Relaxed structures from a DFT study of the intrinsic stacking fault on (111) in a random fcc Ag0.833Mg0.167 alloy

They can include metastable forms and reference structures, such as a clean host or a free molecule. Learned potentials proposed many of the starting structures, and made any amorphous part.

The alloy (Ag60Mg12), relaxed in r2SCAN:
72
Lattice="8.7363 -5.0439 0 0 10.0879 0 1.4561 0.8407 14.2868" pbc="T T T"
Ag 5.799 -1.707 1.209
Ag 8.738 -1.671 1.186
Ag 1.468 0.832 1.207
Ag 4.378 0.843 1.187
Ag 7.286 0.827 1.18
Ag 5.84 3.344 1.197
Ag 2.91 3.369 1.163
Ag 8.732 3.36 1.19
Mg 4.409 5.807 1.197
Ag 1.489 5.895 1.153
Ag 7.293 5.904 1.226
Mg 2.881 8.455 1.166
Ag 8.747 1.686 3.544
Ag 2.945 6.74 3.533
Mg 8.847 -3.332 3.579
Ag 7.292 -0.858 3.562
Ag 4.365 -0.832 3.562
Ag 2.95 1.695 3.569
Ag 5.858 1.674 3.572
Ag 1.492 4.243 3.56
Ag 4.406 4.198 3.575
Ag 7.295 4.24 3.572
Ag 1.466 9.249 3.567
Mg 5.807 6.753 3.663
Ag 5.824 -0.01 5.948
Mg 8.67 0.002 5.92
Ag 7.29 2.523 5.939
Ag 1.487 2.589 5.937
Mg 3.015 5.069 5.942
Ag 8.751 5.055 5.935
Ag 1.462 7.552 5.919
Ag 7.31 -2.534 5.955
Ag 2.901 0.004 5.953
Ag 4.391 2.511 5.956
Ag 5.852 5.037 5.975
Ag 4.378 7.581 5.963
Ag 5.838 -1.683 8.331
Ag 4.348 0.817 8.325
Ag 7.276 0.847 8.323
Mg 1.449 0.907 8.256
Ag 5.825 3.348 8.331
Ag 2.921 3.371 8.33
Ag 8.753 3.382 8.306
Ag 1.441 5.886 8.266
Ag 4.381 5.869 8.343
Ag 7.3 5.884 8.349
Mg 2.946 8.339 8.316
Ag 8.743 -1.685 8.354
Mg 1.444 4.29 10.648
Ag 4.341 -0.847 10.704
Ag 7.274 -0.832 10.707
Ag 2.852 1.682 10.696
Ag 5.79 1.676 10.705
Ag 8.707 1.705 10.694
Ag 4.328 4.18 10.737
Ag 7.244 4.2 10.708
Ag 2.876 6.728 10.686
Ag 5.799 6.734 10.706
Ag 1.43 9.26 10.665
Mg 8.648 -3.398 10.798
Mg 4.327 5.92 13.003
Ag 5.818 -1.71 13.112
Ag 8.728 -1.688 13.086
Ag 1.445 0.816 13.099
Ag 4.374 0.824 13.083
Ag 7.27 0.833 13.092
Mg 2.876 3.253 13.149
Ag 5.793 3.364 13.098
Ag 8.726 3.353 13.088
Ag 1.448 5.864 13.076
Ag 7.251 5.854 13.12
Ag 2.894 8.408 13.08

The alloy (Ag60Mg12), relaxed in r2SCAN:
72
Lattice="8.7359 -5.0437 0 0 10.0874 0 -1.456 0.8406 14.3028" pbc="T T T"
Ag 7.285 4.126 1.145
Ag 4.359 -0.854 1.204
Ag 7.266 -0.824 1.196
Mg 5.716 1.649 1.248
Ag -0.032 1.671 1.182
Ag 2.874 1.694 1.19
Ag 1.434 4.178 1.211
Ag 4.384 4.188 1.209
Mg 0.082 6.684 1.169
Ag 5.819 6.713 1.195
Ag 1.445 9.248 1.195
Ag 2.913 6.745 1.276
Ag 7.299 2.531 3.545
Ag 7.285 -2.507 3.569
Ag -0.009 0.007 3.557
Ag 2.951 0.014 3.561
Ag 5.85 0.001 3.598
Ag 1.428 2.515 3.594
Ag 4.36 2.515 3.603
Mg 2.932 4.984 3.577
Ag 5.833 5.039 3.566
Ag 0.033 5.099 3.569
Ag 4.377 7.554 3.609
Mg 1.476 7.692 3.686
Ag 7.305 -4.182 5.937
Mg 1.493 0.791 5.893
Ag 5.825 3.367 5.937
Ag 2.937 -1.673 6.005
Ag 5.835 -1.674 5.962
Ag 4.381 0.838 5.975
Ag 7.294 0.873 5.956
Ag 2.879 3.344 5.969
Mg -0.031 3.443 5.95
Ag 1.479 5.903 5.958
Ag 4.374 5.87 5.951
Ag -0.002 8.437 6.017
Ag 5.819 -3.36 8.32
Ag 7.276 -0.851 8.325
Ag 0.013 1.638 8.308
Ag 2.894 1.648 8.334
Ag 5.839 1.672 8.334
Ag 4.366 4.171 8.312
Mg 7.214 4.209 8.327
Ag 0.017 6.72 8.349
Ag 4.374 -0.839 8.361
Ag 1.45 4.183 8.353
Ag 2.929 6.684 8.356
Mg 1.534 9.169 8.442
Ag 4.359 -2.51 10.726
Ag 7.271 -2.529 10.704
Ag 5.808 0.001 10.727
Ag 1.447 2.531 10.72
Ag 4.371 2.5 10.695
Ag 7.299 2.528 10.704
Mg -0.091 5.012 10.681
Mg 3.015 5.007 10.696
Ag 5.84 5.066 10.685
Ag 0.01 10.077 10.713
Ag 2.902 -0.001 10.759
Ag 1.464 7.474 10.786
Mg 5.793 3.42 12.973
Ag 7.279 -4.188 13.095
Ag 2.907 -1.669 13.127
Ag 5.821 -1.667 13.107
Ag 1.457 0.858 13.122
Ag 4.365 0.882 13.136
Ag 7.255 0.866 13.101
Ag -0.015 3.391 13.089
Ag 2.886 3.387 13.095
Ag 4.354 5.909 13.101
Ag -0.003 8.429 13.114
Mg 1.429 5.931 13.262

The alloy (Ag60Mg12), relaxed in r2SCAN:
72
Lattice="8.7359 -5.0437 0 0 10.0874 0 0 -1.6812 14.3" pbc="T T T"
Ag 7.267 -4.181 1.183
Ag 2.888 -1.676 1.189
Ag 5.805 -1.69 1.177
Ag 8.729 -1.638 1.186
Ag 4.321 0.838 1.184
Ag 1.436 0.861 1.185
Ag 2.892 3.397 1.229
Ag 5.791 3.383 1.168
Ag 8.687 3.376 1.156
Ag 4.332 5.887 1.217
Mg 1.403 5.956 1.213
Mg 7.131 0.82 1.274
Ag 8.729 -5.024 3.566
Ag 4.375 -2.531 3.57
Ag 7.289 -2.518 3.57
Ag 2.882 0 3.582
Ag 5.794 -0.041 3.601
Mg 4.417 2.435 3.577
Ag 7.288 2.526 3.563
Ag 1.476 2.565 3.57
Ag 5.82 5.027 3.579
Ag 0.002 5.06 3.573
Ag 1.435 7.574 3.571
Mg 2.922 5.1 3.672
Ag 7.281 -4.198 5.948
Mg 2.952 -1.725 5.902
Ag 7.273 0.846 5.937
Mg 1.418 0.918 5.939
Ag 5.831 3.35 5.945
Ag 5.838 -1.695 5.981
Ag 4.34 0.811 5.971
Ag 0.008 3.383 5.957
Ag 2.935 3.365 5.95
Ag 1.458 5.915 6.011
Ag 4.387 5.883 5.99
Ag 0.02 8.432 5.958
Ag 8.729 -3.387 8.322
Ag 1.478 -0.888 8.32
Ag 4.363 -0.877 8.345
Ag 7.303 -0.855 8.332
Ag 5.833 1.646 8.308
Ag 2.91 1.655 8.341
Mg 8.674 1.678 8.332
Ag 1.474 4.195 8.333
Ag 4.388 4.16 8.342
Ag 7.277 4.199 8.328
Ag 5.836 -3.37 8.36
Mg 2.999 6.646 8.435
Ag 7.277 -2.523 10.731
Ag 0.003 -0.011 10.713
Ag 2.918 0.013 10.726
Ag 5.853 -0.023 10.702
Mg 1.368 2.487 10.662
Mg 4.499 2.473 10.667
Ag 7.314 2.529 10.702
Ag 0.028 5.038 10.711
Ag 5.822 5.049 10.721
Ag 1.474 7.543 10.713
Ag 4.367 -2.525 10.756
Ag 2.927 4.948 10.764
Mg 7.283 0.894 13.035
Ag 7.29 -4.176 13.099
Ag 2.901 -1.671 13.105
Ag 5.829 -1.654 13.118
Ag 8.731 -1.641 13.141
Ag 1.471 0.886 13.096
Ag 4.376 0.851 13.09
Ag 5.841 3.393 13.091
Ag 1.46 5.884 13.109
Ag 4.364 5.891 13.113
Ag 0.012 8.435 13.097
Mg 2.969 3.363 13.162

The alloy (Ag60Mg12), relaxed in r2SCAN:
72
Lattice="8.7359 -5.0437 0 0 10.0874 0 1.456 0.8406 14.3031" pbc="T T T"
Ag 5.818 3.372 1.127
Ag 5.805 -1.691 1.177
Ag 8.725 -1.66 1.191
Ag 1.434 0.849 1.179
Mg 7.161 0.806 1.244
Ag 4.33 0.863 1.184
Ag 8.712 3.337 1.164
Ag 2.891 3.381 1.187
Mg 1.435 5.904 1.221
Ag 4.329 5.902 1.224
Ag 7.273 5.891 1.183
Ag 2.891 8.41 1.195
Mg 4.431 4.18 3.513
Ag 7.299 4.21 3.542
Ag 8.742 -3.337 3.565
Ag 4.384 -0.813 3.554
Ag 7.28 -0.828 3.578
Ag 2.904 1.721 3.588
Ag 5.821 1.716 3.572
Ag 8.738 1.693 3.553
Ag 1.478 4.246 3.587
Ag 5.828 6.726 3.564
Ag 1.471 9.274 3.571
Mg 2.927 6.838 3.677
Mg 4.393 0.832 5.902
Ag 5.797 3.361 5.943
Ag 8.741 3.36 5.931
Ag 4.37 5.873 5.933
Ag 7.285 5.871 5.932
Ag 5.805 -1.685 5.963
Ag 8.704 -1.674 5.96
Ag 7.272 0.846 5.964
Ag 1.463 0.866 5.958
Mg 2.822 3.429 6.019
Ag 1.45 5.904 5.963
Ag 2.926 8.462 6.019
Ag 8.725 -3.371 8.331
Ag 7.268 -0.844 8.347
Ag 2.922 1.626 8.335
Ag 5.806 1.656 8.333
Ag 8.743 1.661 8.335
Ag 4.363 4.176 8.339
Ag 7.289 4.167 8.298
Ag 2.928 6.708 8.326
Ag 5.84 6.681 8.331
Mg 1.394 9.232 8.334
Mg 4.449 -0.914 8.437
Ag 1.428 4.18 8.352
Ag 7.274 -2.516 10.719
Ag 2.927 -0.03 10.728
Ag 8.727 -0.007 10.739
Ag 1.451 2.498 10.727
Ag 4.37 2.525 10.721
Ag 7.308 2.495 10.697
Mg 2.828 4.996 10.665
Mg 5.952 4.987 10.654
Ag 8.768 5.046 10.699
Ag 1.487 7.545 10.705
Ag 5.819 -0.004 10.752
Ag 4.383 7.465 10.756
Mg 8.751 3.402 13.018
Ag 5.823 -1.676 13.113
Ag 8.747 -1.668 13.108
Ag 1.47 0.846 13.11
Ag 4.364 0.847 13.115
Ag 7.285 0.862 13.12
Ag 2.927 3.39 13.093
Ag 5.836 3.366 13.071
Ag 1.465 5.904 13.139
Mg 4.436 5.875 13.15
Ag 7.296 5.91 13.087
Ag 2.923 8.388 13.116

The alloy (Ag60Mg12), relaxed in r2SCAN:
72
Lattice="8.7359 -5.0437 0 0 10.0874 0 -1.456 0.8406 14.3044" pbc="T T T"
Ag 5.815 -1.705 1.173
Ag 1.433 0.845 1.169
Ag 4.331 0.855 1.17
Ag -0.007 3.382 1.188
Ag 2.887 3.376 1.18
Ag 5.805 3.362 1.157
Mg 1.427 5.916 1.213
Ag 4.328 5.894 1.233
Ag 7.271 5.883 1.182
Ag -0.036 8.382 1.157
Ag 2.892 8.412 1.187
Mg 7.152 0.798 1.26
Ag 4.415 -0.82 3.525
Ag 7.307 -0.851 3.58
Ag 1.447 -0.827 3.554
Ag 0.007 1.685 3.565
Ag 2.885 1.682 3.567
Ag 5.81 1.691 3.586
Mg 4.375 4.151 3.57
Ag 7.273 4.204 3.55
Ag 1.484 4.254 3.56
Ag -0.004 6.743 3.563
Ag 5.824 6.714 3.569
Mg 2.93 6.856 3.669
Mg 3.007 -0.055 5.866
Ag 5.862 -0.006 5.941
Mg 1.433 2.582 5.943
Ag 0.016 5.062 5.948
Ag 2.919 5.065 5.942
Ag 5.826 5.05 5.931
Ag 4.399 -2.51 5.969
Ag 7.298 -2.542 5.954
Ag 0.041 0.006 5.971
Ag 4.352 2.502 5.952
Ag 7.274 2.545 5.959
Ag 1.443 7.598 5.99
Ag 7.28 -0.874 8.316
Ag 4.364 -0.836 8.34
Ag 0 1.643 8.346
Ag 5.831 1.647 8.329
Ag 2.895 1.658 8.301
Ag 1.454 4.205 8.339
Ag 4.369 4.175 8.301
Mg 7.209 4.192 8.329
Ag -0.001 6.732 8.33
Ag 2.916 6.721 8.337
Ag 5.812 6.709 8.344
Mg 1.503 -0.861 8.415
Ag 4.358 -2.513 10.732
Ag 7.271 -2.538 10.722
Ag 2.902 0 10.74
Ag 5.817 -0.011 10.732
Ag 1.457 2.536 10.714
Ag 4.386 2.492 10.7
Ag 7.295 2.509 10.706
Mg -0.095 5.005 10.664
Mg 3.033 4.998 10.65
Ag 5.848 5.046 10.708
Ag 1.462 7.483 10.748
Ag 0.007 10.063 10.72
Mg 5.829 3.403 13.029
Ag 7.288 -4.192 13.105
Ag 2.906 -1.676 13.115
Ag 5.834 -1.668 13.108
Ag 1.448 0.849 13.1
Ag 4.37 0.854 13.117
Ag 7.281 0.866 13.139
Ag 0.007 3.393 13.085
Ag 2.918 3.369 13.078
Mg 1.52 5.884 13.145
Ag 4.378 5.906 13.1
Ag 0.007 8.396 13.107

The alloy (Ag60Mg12), relaxed in r2SCAN:
72
Lattice="8.7359 -5.0437 0 0 10.0874 0 0 -1.6812 14.2952" pbc="T T T"
Ag 7.268 -4.204 1.185
Ag 2.892 -1.676 1.182
Ag 5.815 -1.704 1.186
Ag 8.73 -1.658 1.186
Ag 1.43 0.849 1.164
Ag 4.325 0.856 1.173
Ag 8.694 3.333 1.15
Ag 2.885 3.385 1.181
Ag 5.799 3.364 1.165
Mg 1.426 5.916 1.213
Ag 4.324 5.892 1.237
Mg 7.15 0.803 1.268
Ag 1.434 -0.828 3.535
Ag 4.405 -0.821 3.533
Ag 7.264 4.201 3.547
Ag 5.819 -3.374 3.576
Ag 8.733 -3.343 3.553
Ag 7.303 -0.84 3.581
Ag 2.876 1.69 3.561
Ag 5.794 1.691 3.588
Ag 8.731 1.707 3.568
Mg 4.371 4.154 3.58
Ag 1.48 4.268 3.565
Mg 2.925 6.861 3.674
Ag 7.291 -2.518 5.941
Ag 0.016 0.018 5.918
Mg 2.95 -0.048 5.85
Ag 5.838 -0.005 5.947
Ag 7.264 2.535 5.939
Mg 1.423 2.606 5.936
Ag 5.835 5.044 5.939
Ag 4.396 -2.513 5.983
Ag 4.327 2.514 5.953
Ag 0.003 5.082 5.951
Ag 2.928 5.074 5.957
Ag 1.451 7.602 6.019
Ag 7.308 -4.199 8.334
Ag 5.838 -1.703 8.34
Ag 8.726 -1.678 8.306
Ag 1.483 0.781 8.268
Ag 4.361 0.802 8.293
Ag 7.267 0.843 8.333
Ag 2.907 3.336 8.344
Ag 5.825 3.359 8.299
Mg 8.67 3.36 8.32
Ag 4.394 5.846 8.35
Ag 1.459 5.879 8.349
Mg 2.999 -1.757 8.415
Mg 1.365 2.487 10.632
Mg 4.498 2.475 10.64
Ag 4.374 -2.56 10.749
Ag 7.276 -2.53 10.732
Ag 0.012 -0.022 10.712
Ag 2.912 0.013 10.709
Ag 5.826 -0.044 10.705
Ag 7.308 2.512 10.702
Ag 0.013 5.023 10.708
Ag 2.932 4.965 10.729
Ag 5.848 5.022 10.721
Ag 1.465 7.552 10.71
Mg 7.286 0.873 13.027
Ag 7.295 -4.19 13.104
Ag 2.908 -1.675 13.092
Ag 5.827 -1.67 13.126
Ag 1.471 0.881 13.076
Ag 4.374 0.854 13.073
Ag 0.003 3.39 13.131
Mg 2.974 3.37 13.12
Ag 5.839 3.375 13.099
Ag 1.47 5.873 13.096
Ag 4.373 5.878 13.113
Ag 0.011 8.414 13.101

The alloy (Ag60Mg12), relaxed in r2SCAN:
72
Lattice="8.7359 -5.0437 0 0 10.0874 0 1.456 0.8406 14.2867" pbc="T T T"
Ag 5.816 -1.703 1.199
Ag 8.732 -1.664 1.195
Ag 1.434 0.858 1.164
Ag 4.334 0.856 1.176
Ag 8.695 3.338 1.151
Ag 2.888 3.386 1.162
Ag 5.81 3.363 1.167
Mg 1.44 5.922 1.207
Ag 4.321 5.893 1.232
Ag 7.264 5.877 1.185
Ag 2.895 8.421 1.189
Mg 7.162 0.803 1.263
Ag 4.404 -0.818 3.543
Ag 1.439 9.263 3.535
Ag 8.733 -3.348 3.552
Ag 7.303 -0.838 3.592
Ag 2.877 1.692 3.559
Ag 5.799 1.693 3.588
Ag 8.737 1.705 3.562
Mg 4.372 4.157 3.569
Ag 7.267 4.2 3.553
Ag 1.485 4.27 3.554
Ag 5.818 6.71 3.577
Mg 2.926 6.862 3.674
Ag 7.286 -2.52 5.946
Mg 2.946 -0.044 5.865
Ag 7.273 2.527 5.937
Mg 1.413 2.603 5.922
Ag 5.826 5.033 5.934
Ag 2.926 5.069 5.949
Ag 8.752 5.06 5.916
Ag 5.832 0.003 5.956
Ag 8.746 0.029 5.953
Ag 4.323 2.505 5.951
Ag 1.452 7.602 6.011
Ag 4.395 7.575 5.979
Ag 5.843 -1.686 8.337
Ag 8.738 -1.702 8.323
Ag 1.475 0.791 8.272
Ag 4.36 0.807 8.32
Ag 7.295 0.822 8.323
Ag 2.894 3.34 8.328
Ag 5.818 3.325 8.286
Mg 8.667 3.361 8.331
Ag 4.383 5.841 8.336
Ag 1.464 5.874 8.346
Ag 7.281 5.875 8.31
Mg 3.003 8.325 8.409
Mg 4.446 4.123 10.63
Ag 8.743 -3.386 10.697
Ag 4.381 -0.851 10.731
Ag 7.287 -0.865 10.719
Ag 2.916 1.674 10.688
Ag 5.858 1.654 10.695
Ag 8.744 1.676 10.71
Mg 1.39 4.185 10.711
Ag 7.276 4.207 10.691
Ag 5.813 6.717 10.702
Ag 1.476 9.237 10.676
Ag 2.914 6.657 10.753
Ag 2.931 3.401 13.034
Mg 8.756 3.4 13.016
Ag 5.824 -1.675 13.113
Ag 8.743 -1.677 13.103
Ag 7.297 0.846 13.107
Ag 1.469 0.861 13.085
Ag 4.369 0.863 13.079
Ag 5.841 3.36 13.077
Ag 1.461 5.904 13.142
Mg 4.431 5.897 13.077
Ag 7.285 5.899 13.089
Ag 2.92 8.414 13.097
